Relaxed structures from a DFT study of Al(acac)(CH3)2 adsorbed on Rh(211)

They can include metastable forms and reference structures, such as a clean host or a free molecule. Learned potentials proposed many of the starting structures, and made any amorphous part.

A slab (AlC7H13O2Rh120), relaxed in rev-vdW-DF2 with the first 60 atoms held:
143
Lattice="13.4753 0 0 -2.6951 13.2031 0 0 0 27.5" pbc="T T F"
Rh 6.738 0 6
Rh -0.27 1.32 6
Rh 6.199 2.641 6
Rh -0.808 3.961 6
Rh 5.66 5.281 6
Rh -1.347 6.601 6
Rh 5.121 7.922 6
Rh -1.887 9.242 6
Rh 4.582 10.562 6
Rh -2.426 11.883 6
Rh 2.156 0.44 6.778
Rh 8.624 1.76 6.778
Rh 1.617 3.081 6.778
Rh 8.085 4.401 6.778
Rh 1.078 5.721 6.778
Rh 7.546 7.042 6.778
Rh 0.539 8.362 6.778
Rh 7.007 9.682 6.778
Rh 0 11.002 6.778
Rh 6.468 12.323 6.778
Rh 11.05 0.88 7.556
Rh 4.043 2.2 7.556
Rh 10.511 3.521 7.556
Rh 3.504 4.841 7.556
Rh 9.972 6.161 7.556
Rh 2.965 7.482 7.556
Rh 9.433 8.802 7.556
Rh 2.426 10.122 7.556
Rh 8.894 11.443 7.556
Rh 1.887 12.763 7.556
Rh 0 0 8.334
Rh 6.468 1.32 8.334
Rh -0.539 2.641 8.334
Rh 5.929 3.961 8.334
Rh -1.078 5.281 8.334
Rh 5.39 6.601 8.334
Rh -1.617 7.922 8.334
Rh 4.851 9.242 8.334
Rh -2.156 10.562 8.334
Rh 4.312 11.883 8.334
Rh 8.894 0.44 9.112
Rh 1.887 1.76 9.112
Rh 8.355 3.081 9.112
Rh 1.347 4.401 9.112
Rh 7.816 5.721 9.112
Rh 0.808 7.042 9.112
Rh 7.277 8.362 9.112
Rh 0.27 9.682 9.112
Rh 6.738 11.002 9.112
Rh -0.269 12.323 9.112
Rh 4.312 0.88 9.89
Rh 10.78 2.2 9.89
Rh 3.773 3.521 9.89
Rh 10.241 4.841 9.89
Rh 3.234 6.161 9.89
Rh 9.702 7.482 9.89
Rh 2.695 8.802 9.89
Rh 9.163 10.122 9.89
Rh 2.156 11.443 9.89
Rh 8.624 12.763 9.89
Rh 6.18 2.639 10.645
Rh 5.104 7.922 10.649
Rh 11.567 9.236 10.649
Rh 11.033 11.882 10.646
Rh 13.181 1.316 10.651
Rh 12.643 3.957 10.652
Rh 5.642 5.28 10.652
Rh 12.106 6.595 10.652
Rh 4.563 10.564 10.665
Rh 4.022 13.195 10.669
Rh 2.125 0.436 11.39
Rh 8.597 1.746 11.397
Rh 1.585 3.074 11.391
Rh 8.054 4.396 11.39
Rh 1.043 5.711 11.391
Rh 7.512 7.047 11.401
Rh 0.502 8.351 11.39
Rh 6.974 9.687 11.427
Rh -0.024 10.996 11.383
Rh 6.454 12.319 11.399
Rh 11.059 0.861 12.198
Rh 4.044 2.2 12.176
Rh 10.509 3.508 12.179
Rh 3.502 4.843 12.177
Rh 9.962 6.168 12.176
Rh 2.959 7.48 12.174
Rh 9.422 8.821 12.191
Rh 2.418 10.117 12.182
Rh 8.872 11.426 12.221
Rh 1.892 12.76 12.183
Rh 0.007 0.008 13.022
Rh 6.462 1.346 13.027
Rh -0.529 2.643 13.032
Rh 5.925 3.963 13.034
Rh 12.395 5.283 13.039
Rh 5.382 6.595 13.031
Rh 11.848 7.922 13.032
Rh 4.845 9.206 13.017
Rh -2.138 10.576 12.987
Rh 4.325 11.9 13.076
Rh 8.905 0.486 13.688
Rh 1.878 1.764 13.693
Rh 8.337 3.092 13.693
Rh 1.335 4.4 13.693
Rh 7.792 5.715 13.691
Rh 0.786 7.033 13.69
Rh 7.258 8.345 13.72
Rh 0.241 9.666 13.682
Rh -0.294 12.33 13.682
Rh 6.671 10.981 13.879
Rh 4.248 0.871 14.416
Rh 10.731 2.224 14.413
Rh 3.714 3.51 14.414
Rh 10.182 4.835 14.407
Rh 3.172 6.152 14.414
Rh 9.648 7.427 14.406
Rh 2.619 8.777 14.413
Rh 2.012 11.417 14.427
Rh 9.223 10.109 14.465
Rh 8.638 12.796 14.495
H 3.919 11.907 14.902
C 5.06 11.534 15.175
H 4.767 10.645 15.759
H 5.338 12.365 15.845
H -1.358 11.144 16.154
Al 7.239 10.329 16.315
H -1.884 9.451 16.393
C 9.989 10.888 16.352
C 9.626 12.305 16.364
H 10.472 13 16.408
H 5.447 8.475 16.577
O 9.048 9.954 16.629
C -2.076 10.495 16.678
C 8.342 12.794 16.789
H 9.925 1.42 17.014
H 11.715 1.643 16.99
O 7.34 11.978 17.089
C 6.142 9.004 17.248
C 10.893 0.99 17.32
H 6.791 8.247 17.717
H -1.916 10.602 17.766
H 5.55 9.48 18.048
H 10.896 0.957 18.425

A slab (AlC7H13O2Rh120), relaxed in rev-vdW-DF2 with the first 60 atoms held:
143
Lattice="13.4753 0 0 -2.6951 13.2031 0 0 0 27.5" pbc="T T F"
Rh 6.738 0 6
Rh -0.27 1.32 6
Rh 6.199 2.641 6
Rh -0.808 3.961 6
Rh 5.66 5.281 6
Rh -1.347 6.601 6
Rh 5.121 7.922 6
Rh -1.887 9.242 6
Rh 4.582 10.562 6
Rh -2.426 11.883 6
Rh 2.156 0.44 6.778
Rh 8.624 1.76 6.778
Rh 1.617 3.081 6.778
Rh 8.085 4.401 6.778
Rh 1.078 5.721 6.778
Rh 7.546 7.042 6.778
Rh 0.539 8.362 6.778
Rh 7.007 9.682 6.778
Rh 0 11.002 6.778
Rh 6.468 12.323 6.778
Rh 11.05 0.88 7.556
Rh 4.043 2.2 7.556
Rh 10.511 3.521 7.556
Rh 3.504 4.841 7.556
Rh 9.972 6.161 7.556
Rh 2.965 7.482 7.556
Rh 9.433 8.802 7.556
Rh 2.426 10.122 7.556
Rh 8.894 11.443 7.556
Rh 1.887 12.763 7.556
Rh 0 0 8.334
Rh 6.468 1.32 8.334
Rh -0.539 2.641 8.334
Rh 5.929 3.961 8.334
Rh -1.078 5.281 8.334
Rh 5.39 6.601 8.334
Rh -1.617 7.922 8.334
Rh 4.851 9.242 8.334
Rh -2.156 10.562 8.334
Rh 4.312 11.883 8.334
Rh 8.894 0.44 9.112
Rh 1.887 1.76 9.112
Rh 8.355 3.081 9.112
Rh 1.347 4.401 9.112
Rh 7.816 5.721 9.112
Rh 0.808 7.042 9.112
Rh 7.277 8.362 9.112
Rh 0.27 9.682 9.112
Rh 6.738 11.002 9.112
Rh -0.269 12.323 9.112
Rh 4.312 0.88 9.89
Rh 10.78 2.2 9.89
Rh 3.773 3.521 9.89
Rh 10.241 4.841 9.89
Rh 3.234 6.161 9.89
Rh 9.702 7.482 9.89
Rh 2.695 8.802 9.89
Rh 9.163 10.122 9.89
Rh 2.156 11.443 9.89
Rh 8.624 12.763 9.89
Rh 13.186 1.316 10.655
Rh 6.177 2.634 10.657
Rh 12.648 3.957 10.653
Rh 5.639 5.276 10.653
Rh 12.109 6.599 10.652
Rh 5.092 7.918 10.654
Rh 11.57 9.238 10.656
Rh 4.555 10.561 10.653
Rh 11.032 11.877 10.652
Rh 4.019 13.198 10.652
Rh 2.128 0.435 11.394
Rh 8.59 1.754 11.393
Rh 1.59 3.072 11.39
Rh 8.057 4.396 11.391
Rh 1.051 5.713 11.397
Rh 7.51 7.035 11.393
Rh 0.514 8.353 11.393
Rh 6.973 9.676 11.393
Rh -0.026 10.995 11.395
Rh 6.433 12.315 11.393
Rh 11.044 0.879 12.175
Rh 4.035 2.226 12.203
Rh 10.509 3.521 12.174
Rh 3.506 4.825 12.196
Rh 9.97 6.163 12.174
Rh 2.965 7.46 12.219
Rh 9.429 8.803 12.175
Rh 2.429 10.098 12.201
Rh 8.896 11.444 12.177
Rh 1.883 12.769 12.183
Rh 6.47 1.326 13.039
Rh 12.935 2.639 13.043
Rh 5.942 3.97 13.015
Rh 12.388 5.29 13.032
Rh 5.39 6.601 13.029
Rh -1.617 7.929 13.044
Rh 4.865 9.246 13.016
Rh -2.154 10.564 13.039
Rh 4.314 11.888 13.036
Rh 10.776 13.201 13.035
Rh 8.882 0.439 13.695
Rh 1.871 1.747 13.69
Rh 8.35 3.083 13.694
Rh 1.306 4.386 13.67
Rh 7.811 5.727 13.696
Rh 0.778 7.051 13.689
Rh 7.271 8.361 13.695
Rh 0.264 9.681 13.693
Rh 6.732 11.004 13.693
Rh -0.286 12.322 13.693
Rh 4.254 0.854 14.409
Rh 10.727 2.189 14.412
Rh 10.189 4.832 14.413
Rh 3.138 6.135 14.426
Rh 9.65 7.473 14.415
Rh 9.108 10.111 14.414
Rh 2.092 11.445 14.413
Rh 8.567 12.754 14.413
Rh 3.745 3.512 14.545
Rh 2.682 8.83 14.466
H 4.507 8.408 15.771
H 7.473 3.899 16.027
H 0.868 3.828 16.361
C 2.996 4.137 16.474
O 2.903 5.523 16.477
H 2.764 8.348 16.478
H 6.693 2.442 16.715
C 4.29 3.53 16.658
C 3.876 8.333 16.686
H 1.796 2.373 16.826
C 6.816 3.524 16.84
C 5.521 4.257 16.794
H 4.325 2.475 16.946
C 1.735 3.464 16.936
O 5.57 5.536 16.953
H 4.085 9.215 17.309
Al 4.088 6.52 17.481
H 7.333 3.752 17.786
H 1.563 3.713 17.999
C 3.853 6.223 19.402
H 3.845 5.149 19.653
H 2.906 6.651 19.768
H 4.662 6.683 19.992

A slab (AlC7H13O2Rh120), relaxed in rev-vdW-DF2 with the first 60 atoms held:
143
Lattice="13.4753 0 0 -2.6951 13.2031 0 0 0 27.5" pbc="T T F"
Rh 6.738 0 6
Rh -0.27 1.32 6
Rh 6.199 2.641 6
Rh -0.808 3.961 6
Rh 5.66 5.281 6
Rh -1.347 6.601 6
Rh 5.121 7.922 6
Rh -1.887 9.242 6
Rh 4.582 10.562 6
Rh -2.426 11.883 6
Rh 2.156 0.44 6.778
Rh 8.624 1.76 6.778
Rh 1.617 3.081 6.778
Rh 8.085 4.401 6.778
Rh 1.078 5.721 6.778
Rh 7.546 7.042 6.778
Rh 0.539 8.362 6.778
Rh 7.007 9.682 6.778
Rh 0 11.002 6.778
Rh 6.468 12.323 6.778
Rh 11.05 0.88 7.556
Rh 4.043 2.2 7.556
Rh 10.511 3.521 7.556
Rh 3.504 4.841 7.556
Rh 9.972 6.161 7.556
Rh 2.965 7.482 7.556
Rh 9.433 8.802 7.556
Rh 2.426 10.122 7.556
Rh 8.894 11.443 7.556
Rh 1.887 12.763 7.556
Rh 0 0 8.334
Rh 6.468 1.32 8.334
Rh -0.539 2.641 8.334
Rh 5.929 3.961 8.334
Rh -1.078 5.281 8.334
Rh 5.39 6.601 8.334
Rh -1.617 7.922 8.334
Rh 4.851 9.242 8.334
Rh -2.156 10.562 8.334
Rh 4.312 11.883 8.334
Rh 8.894 0.44 9.112
Rh 1.887 1.76 9.112
Rh 8.355 3.081 9.112
Rh 1.347 4.401 9.112
Rh 7.816 5.721 9.112
Rh 0.808 7.042 9.112
Rh 7.277 8.362 9.112
Rh 0.27 9.682 9.112
Rh 6.738 11.002 9.112
Rh -0.269 12.323 9.112
Rh 4.312 0.88 9.89
Rh 10.78 2.2 9.89
Rh 3.773 3.521 9.89
Rh 10.241 4.841 9.89
Rh 3.234 6.161 9.89
Rh 9.702 7.482 9.89
Rh 2.695 8.802 9.89
Rh 9.163 10.122 9.89
Rh 2.156 11.443 9.89
Rh 8.624 12.763 9.89
Rh 13.187 1.317 10.65
Rh 6.174 2.639 10.656
Rh 12.647 3.959 10.651
Rh 5.635 5.278 10.654
Rh 12.109 6.598 10.652
Rh 5.097 7.915 10.655
Rh 11.57 9.238 10.65
Rh 4.559 10.556 10.652
Rh 11.032 11.879 10.652
Rh 4.019 13.199 10.652
Rh 2.127 0.433 11.398
Rh 8.596 1.755 11.387
Rh 1.589 3.07 11.394
Rh 8.05 4.394 11.393
Rh 1.047 5.717 11.392
Rh 7.511 7.033 11.393
Rh 0.508 8.361 11.396
Rh 6.975 9.674 11.393
Rh -0.025 11.001 11.4
Rh 6.434 12.315 11.392
Rh 11.049 0.878 12.175
Rh 4.046 2.178 12.21
Rh 10.509 3.521 12.176
Rh 3.5 4.835 12.182
Rh 9.968 6.162 12.176
Rh 2.954 7.503 12.197
Rh 9.43 8.803 12.175
Rh 2.421 10.137 12.196
Rh 8.891 11.442 12.176
Rh 1.879 12.775 12.198
Rh 13.473 0.007 13.023
Rh 6.483 1.322 13.013
Rh 12.925 2.647 13.03
Rh 5.929 3.961 13.039
Rh 12.391 5.285 13.037
Rh 5.388 6.604 13.04
Rh 11.852 7.92 13.034
Rh 4.862 9.249 13.029
Rh 11.318 10.559 13.031
Rh 4.322 11.884 13.019
Rh 8.892 0.438 13.69
Rh 1.859 1.773 13.689
Rh 8.346 3.079 13.691
Rh 1.321 4.4 13.689
Rh 7.803 5.72 13.694
Rh 0.786 7.035 13.69
Rh 7.266 8.36 13.694
Rh 0.251 9.672 13.694
Rh 6.734 11.003 13.695
Rh -0.299 12.306 13.706
Rh 10.724 2.189 14.414
Rh 3.697 3.538 14.41
Rh 10.183 4.83 14.414
Rh 3.17 6.135 14.411
Rh 9.644 7.47 14.413
Rh 2.653 8.763 14.434
Rh 9.111 10.109 14.413
Rh 8.575 12.754 14.419
Rh 4.292 0.871 14.492
Rh 2.171 11.421 14.471
H -1.545 12.13 15.631
H 7.226 1.383 16.183
H 4.108 12.135 16.17
C 5.281 0.463 16.345
C 3.026 12.271 16.268
H 0.643 0.469 16.37
H 5.888 2.524 16.516
H 2.346 8.975 16.505
O 3.985 0.736 16.637
H 3.98 9.807 16.592
C -1.618 12.683 16.599
C 6.279 1.519 16.728
C 2.259 11.14 16.729
C 2.945 9.819 16.958
O 1.059 11.248 17.247
H -2.365 12.121 17.189
Al 0.11 12.783 17.535
H 6.483 1.442 17.812
H 2.938 9.574 18.035
C 2.916 0.088 19.428
H 2.466 1.077 19.609
H 3.958 0.134 19.784
H -0.31 12.572 20.072

A slab (AlC7H13O2Rh120), relaxed in rev-vdW-DF2 with the first 60 atoms held:
143
Lattice="13.4753 0 0 -2.6951 13.2031 0 0 0 27.5" pbc="T T F"
Rh 6.738 0 6
Rh -0.27 1.32 6
Rh 6.199 2.641 6
Rh -0.808 3.961 6
Rh 5.66 5.281 6
Rh -1.347 6.601 6
Rh 5.121 7.922 6
Rh -1.887 9.242 6
Rh 4.582 10.562 6
Rh -2.426 11.883 6
Rh 2.156 0.44 6.778
Rh 8.624 1.76 6.778
Rh 1.617 3.081 6.778
Rh 8.085 4.401 6.778
Rh 1.078 5.721 6.778
Rh 7.546 7.042 6.778
Rh 0.539 8.362 6.778
Rh 7.007 9.682 6.778
Rh 0 11.002 6.778
Rh 6.468 12.323 6.778
Rh 11.05 0.88 7.556
Rh 4.043 2.2 7.556
Rh 10.511 3.521 7.556
Rh 3.504 4.841 7.556
Rh 9.972 6.161 7.556
Rh 2.965 7.482 7.556
Rh 9.433 8.802 7.556
Rh 2.426 10.122 7.556
Rh 8.894 11.443 7.556
Rh 1.887 12.763 7.556
Rh 0 0 8.334
Rh 6.468 1.32 8.334
Rh -0.539 2.641 8.334
Rh 5.929 3.961 8.334
Rh -1.078 5.281 8.334
Rh 5.39 6.601 8.334
Rh -1.617 7.922 8.334
Rh 4.851 9.242 8.334
Rh -2.156 10.562 8.334
Rh 4.312 11.883 8.334
Rh 8.894 0.44 9.112
Rh 1.887 1.76 9.112
Rh 8.355 3.081 9.112
Rh 1.347 4.401 9.112
Rh 7.816 5.721 9.112
Rh 0.808 7.042 9.112
Rh 7.277 8.362 9.112
Rh 0.27 9.682 9.112
Rh 6.738 11.002 9.112
Rh -0.269 12.323 9.112
Rh 4.312 0.88 9.89
Rh 10.78 2.2 9.89
Rh 3.773 3.521 9.89
Rh 10.241 4.841 9.89
Rh 3.234 6.161 9.89
Rh 9.702 7.482 9.89
Rh 2.695 8.802 9.89
Rh 9.163 10.122 9.89
Rh 2.156 11.443 9.89
Rh 8.624 12.763 9.89
Rh 5.646 5.279 10.649
Rh 12.115 6.595 10.643
Rh 11.57 9.239 10.646
Rh 13.181 1.315 10.655
Rh 6.184 2.639 10.653
Rh 12.64 3.956 10.659
Rh 5.105 7.919 10.653
Rh 4.566 10.558 10.653
Rh 11.023 11.879 10.663
Rh 4.024 13.201 10.652
Rh 2.119 0.431 11.393
Rh 8.594 1.762 11.398
Rh 1.581 3.071 11.393
Rh 8.055 4.412 11.425
Rh 1.045 5.712 11.393
Rh 7.522 7.02 11.427
Rh 0.522 8.359 11.381
Rh 6.979 9.67 11.397
Rh -0.031 10.998 11.39
Rh 6.441 12.312 11.397
Rh 11.046 0.874 12.185
Rh 4.037 2.201 12.176
Rh 10.498 3.549 12.203
Rh 3.498 4.841 12.176
Rh 9.95 6.154 12.216
Rh 2.964 7.482 12.175
Rh 9.42 8.805 12.166
Rh 2.428 10.123 12.175
Rh 8.897 11.414 12.214
Rh 1.884 12.764 12.177
Rh 6.463 1.321 13.039
Rh 12.932 2.645 13.039
Rh 5.916 3.954 12.999
Rh -1.081 5.289 13.037
Rh 5.378 6.614 13.013
Rh -1.56 7.93 12.98
Rh 4.846 9.25 13.044
Rh 11.318 10.556 13.031
Rh 4.301 11.888 13.034
Rh 10.778 13.199 13.047
Rh 8.869 0.436 13.694
Rh 1.868 1.756 13.691
Rh 8.339 3.066 13.691
Rh 1.332 4.399 13.693
Rh 0.805 7.04 13.692
Rh 7.248 8.354 13.675
Rh 0.27 9.684 13.69
Rh 6.704 11.011 13.693
Rh -0.281 12.318 13.694
Rh 7.719 5.716 13.943
Rh 9.799 7.534 14.346
Rh 4.25 0.87 14.412
Rh 10.723 2.166 14.412
Rh 3.701 3.502 14.413
Rh 3.177 6.15 14.415
Rh 2.644 8.79 14.415
Rh 2.098 11.431 14.417
Rh 8.55 12.764 14.414
Rh 10.185 4.798 14.492
Rh 9.08 10.086 14.545
H 6.422 4.181 15.64
C 6.661 5.25 15.765
H 5.735 5.845 15.768
Al 8.616 6.511 16.247
H -1.472 9.582 16.165
O 10.019 7.86 16.422
H 10.441 4.491 16.509
C 9.908 9.215 16.452
H 5.393 9.379 16.506
C 8.615 9.797 16.703
H 11.084 11.011 16.72
H 7.062 5.289 16.804
C 11.182 9.922 16.815
C 7.442 9.02 16.944
O 7.416 7.727 16.962
H 8.569 10.838 17.032
C 9.679 5.064 17.122
H 6.227 10.788 17.229
C 6.144 9.694 17.251
H 9.064 4.273 17.574
H 10.318 5.53 17.891
H 11.446 9.672 17.859
H 5.781 9.36 18.236

A slab (AlC7H13O2Rh120), relaxed in rev-vdW-DF2 with the first 60 atoms held:
143
Lattice="13.4753 0 0 -2.6951 13.2031 0 0 0 27.5" pbc="T T F"
Rh 6.738 0 6
Rh -0.27 1.32 6
Rh 6.199 2.641 6
Rh -0.808 3.961 6
Rh 5.66 5.281 6
Rh -1.347 6.601 6
Rh 5.121 7.922 6
Rh -1.887 9.242 6
Rh 4.582 10.562 6
Rh -2.426 11.883 6
Rh 2.156 0.44 6.778
Rh 8.624 1.76 6.778
Rh 1.617 3.081 6.778
Rh 8.085 4.401 6.778
Rh 1.078 5.721 6.778
Rh 7.546 7.042 6.778
Rh 0.539 8.362 6.778
Rh 7.007 9.682 6.778
Rh 0 11.002 6.778
Rh 6.468 12.323 6.778
Rh 11.05 0.88 7.556
Rh 4.043 2.2 7.556
Rh 10.511 3.521 7.556
Rh 3.504 4.841 7.556
Rh 9.972 6.161 7.556
Rh 2.965 7.482 7.556
Rh 9.433 8.802 7.556
Rh 2.426 10.122 7.556
Rh 8.894 11.443 7.556
Rh 1.887 12.763 7.556
Rh 0 0 8.334
Rh 6.468 1.32 8.334
Rh -0.539 2.641 8.334
Rh 5.929 3.961 8.334
Rh -1.078 5.281 8.334
Rh 5.39 6.601 8.334
Rh -1.617 7.922 8.334
Rh 4.851 9.242 8.334
Rh -2.156 10.562 8.334
Rh 4.312 11.883 8.334
Rh 8.894 0.44 9.112
Rh 1.887 1.76 9.112
Rh 8.355 3.081 9.112
Rh 1.347 4.401 9.112
Rh 7.816 5.721 9.112
Rh 0.808 7.042 9.112
Rh 7.277 8.362 9.112
Rh 0.27 9.682 9.112
Rh 6.738 11.002 9.112
Rh -0.269 12.323 9.112
Rh 4.312 0.88 9.89
Rh 10.78 2.2 9.89
Rh 3.773 3.521 9.89
Rh 10.241 4.841 9.89
Rh 3.234 6.161 9.89
Rh 9.702 7.482 9.89
Rh 2.695 8.802 9.89
Rh 9.163 10.122 9.89
Rh 2.156 11.443 9.89
Rh 8.624 12.763 9.89
Rh 12.112 6.598 10.646
Rh 5.105 7.916 10.649
Rh 11.566 9.24 10.649
Rh 4.026 13.197 10.646
Rh 13.183 1.315 10.652
Rh 6.176 2.642 10.67
Rh 12.643 3.957 10.651
Rh 5.642 5.274 10.665
Rh 4.565 10.557 10.651
Rh 11.026 11.88 10.651
Rh 2.121 0.432 11.392
Rh 8.593 1.763 11.396
Rh 1.582 3.072 11.393
Rh 8.07 4.4 11.4
Rh 1.046 5.715 11.39
Rh 7.519 7.025 11.427
Rh 0.516 8.36 11.38
Rh 6.979 9.664 11.4
Rh -0.034 10.996 11.39
Rh 6.437 12.315 11.39
Rh 11.042 0.891 12.18
Rh 4.042 2.204 12.183
Rh 10.511 3.545 12.198
Rh 3.494 4.843 12.183
Rh 9.944 6.172 12.221
Rh 2.963 7.482 12.174
Rh 9.432 8.782 12.19
Rh 2.428 10.123 12.176
Rh 8.889 11.432 12.176
Rh 1.885 12.765 12.175
Rh 6.469 1.3 13.028
Rh -0.539 2.647 13.028
Rh -1.077 5.29 13.018
Rh 5.371 6.637 13.018
Rh -1.589 7.927 12.991
Rh 4.843 9.251 13.03
Rh -2.152 10.562 13.036
Rh 4.308 11.885 13.035
Rh 10.773 13.2 13.037
Rh 5.946 3.954 13.075
Rh 8.88 0.425 13.693
Rh 1.857 1.744 13.687
Rh 8.382 3.044 13.688
Rh 1.314 4.405 13.689
Rh 0.796 7.045 13.685
Rh 7.254 8.372 13.72
Rh 0.264 9.683 13.686
Rh 6.714 11.001 13.691
Rh -0.285 12.317 13.691
Rh 7.745 5.715 13.88
Rh 4.246 0.862 14.414
Rh 10.743 2.159 14.414
Rh 3.629 3.485 14.426
Rh 3.158 6.154 14.415
Rh 2.637 8.789 14.415
Rh 9.097 10.152 14.404
Rh 2.097 11.433 14.414
Rh 8.565 12.744 14.408
Rh 10.266 4.816 14.496
Rh 9.755 7.516 14.464
H 5.577 3.796 14.904
C 6.477 4.585 15.179
H 5.859 5.29 15.761
H 7.058 3.93 15.851
H -0.653 7.716 16.15
Al 8.018 6.539 16.317
C 10.766 7.11 16.349
H 12.04 5.359 16.399
C 10.99 5.665 16.359
H -1.805 9.063 16.396
H 5.648 7.554 16.578
O 9.533 7.598 16.628
C -1.569 8.027 16.676
C 10.004 4.71 16.788
H 9.708 2.591 17.019
H 11.439 3.095 16.986
O 8.762 5.064 17.091
C 10.428 3.369 17.321
C 6.49 7.328 17.252
H 6.793 8.273 17.73
H -1.376 7.988 17.764
H 6.124 6.653 18.043
H 10.422 3.403 18.426

A slab (AlC7H13O2Rh120), relaxed in rev-vdW-DF2 with the first 60 atoms held:
143
Lattice="13.4753 0 0 -2.6951 13.2031 0 0 0 27.5" pbc="T T F"
Rh 6.738 0 6
Rh -0.27 1.32 6
Rh 6.199 2.641 6
Rh -0.808 3.961 6
Rh 5.66 5.281 6
Rh -1.347 6.601 6
Rh 5.121 7.922 6
Rh -1.887 9.242 6
Rh 4.582 10.562 6
Rh -2.426 11.883 6
Rh 2.156 0.44 6.778
Rh 8.624 1.76 6.778
Rh 1.617 3.081 6.778
Rh 8.085 4.401 6.778
Rh 1.078 5.721 6.778
Rh 7.546 7.042 6.778
Rh 0.539 8.362 6.778
Rh 7.007 9.682 6.778
Rh 0 11.002 6.778
Rh 6.468 12.323 6.778
Rh 11.05 0.88 7.556
Rh 4.043 2.2 7.556
Rh 10.511 3.521 7.556
Rh 3.504 4.841 7.556
Rh 9.972 6.161 7.556
Rh 2.965 7.482 7.556
Rh 9.433 8.802 7.556
Rh 2.426 10.122 7.556
Rh 8.894 11.443 7.556
Rh 1.887 12.763 7.556
Rh 0 0 8.334
Rh 6.468 1.32 8.334
Rh -0.539 2.641 8.334
Rh 5.929 3.961 8.334
Rh -1.078 5.281 8.334
Rh 5.39 6.601 8.334
Rh -1.617 7.922 8.334
Rh 4.851 9.242 8.334
Rh -2.156 10.562 8.334
Rh 4.312 11.883 8.334
Rh 8.894 0.44 9.112
Rh 1.887 1.76 9.112
Rh 8.355 3.081 9.112
Rh 1.347 4.401 9.112
Rh 7.816 5.721 9.112
Rh 0.808 7.042 9.112
Rh 7.277 8.362 9.112
Rh 0.27 9.682 9.112
Rh 6.738 11.002 9.112
Rh -0.269 12.323 9.112
Rh 4.312 0.88 9.89
Rh 10.78 2.2 9.89
Rh 3.773 3.521 9.89
Rh 10.241 4.841 9.89
Rh 3.234 6.161 9.89
Rh 9.702 7.482 9.89
Rh 2.695 8.802 9.89
Rh 9.163 10.122 9.89
Rh 2.156 11.443 9.89
Rh 8.624 12.763 9.89
Rh 11.575 9.232 10.64
Rh 11.031 11.886 10.641
Rh 13.185 1.317 10.652
Rh 6.175 2.636 10.662
Rh 12.646 3.961 10.652
Rh 5.639 5.278 10.654
Rh 12.111 6.602 10.655
Rh 5.101 7.921 10.654
Rh 4.563 10.555 10.655
Rh 4.026 13.2 10.653
Rh 2.13 0.429 11.39
Rh 8.594 1.753 11.394
Rh 1.588 3.071 11.39
Rh 8.05 4.394 11.394
Rh 1.045 5.72 11.39
Rh 7.513 7.038 11.398
Rh 0.507 8.376 11.424
Rh 6.978 9.675 11.399
Rh -0.024 10.988 11.416
Rh 6.436 12.312 11.402
Rh 11.047 0.871 12.178
Rh 4.047 2.18 12.201
Rh 10.507 3.52 12.175
Rh 3.505 4.833 12.176
Rh 9.965 6.166 12.178
Rh 2.961 7.496 12.171
Rh 9.426 8.812 12.192
Rh 2.396 10.137 12.221
Rh 8.891 11.427 12.197
Rh 1.9 12.765 12.188
Rh 13.471 0.012 13.037
Rh 6.468 1.316 13.042
Rh 12.923 2.647 13.032
Rh 5.928 3.957 13.045
Rh 12.39 5.282 13.037
Rh 5.392 6.607 13.035
Rh 11.85 7.913 13.02
Rh 4.857 9.248 13.047
Rh 11.308 10.567 12.982
Rh 4.313 11.878 13.031
Rh 8.884 0.437 13.699
Rh 1.847 1.784 13.675
Rh 8.342 3.075 13.694
Rh 1.323 4.405 13.688
Rh 7.799 5.717 13.694
Rh 0.797 7.023 13.679
Rh 7.277 8.37 13.704
Rh 6.74 10.995 13.705
Rh -0.271 12.331 13.66
Rh 0.216 9.645 13.919
Rh 10.718 2.189 14.415
Rh 3.701 3.534 14.407
Rh 10.181 4.824 14.413
Rh 3.181 6.138 14.406
Rh 9.643 7.444 14.411
Rh 2.679 8.749 14.415
Rh 8.566 12.772 14.414
Rh 4.211 0.88 14.525
Rh 9.226 10.138 14.503
Rh 2.165 11.448 14.458
Al -1.622 10.762 15.379
C -0.073 9.192 16.023
H 0.206 0.917 16.154
H -0.662 8.274 16.155
H 0.981 8.982 16.28
O -0.785 12.133 16.293
O 2.084 11.817 16.433
H 6.881 0.224 16.462
H 9.206 10.022 16.484
C 2.058 13.135 16.536
C 2.174 0.167 16.556
C 3.507 0.679 16.617
C 10.308 10.243 16.623
H -0.333 9.914 16.83
C 1.012 1.053 16.895
H 1.289 2.113 16.941
C 6.02 0.579 17.046
H 3.581 1.687 17.034
H 5.979 1.675 16.992
H 10.673 9.352 17.157
H 10.295 11.107 17.307
H 0.609 0.741 17.875
H 6.173 0.275 18.097
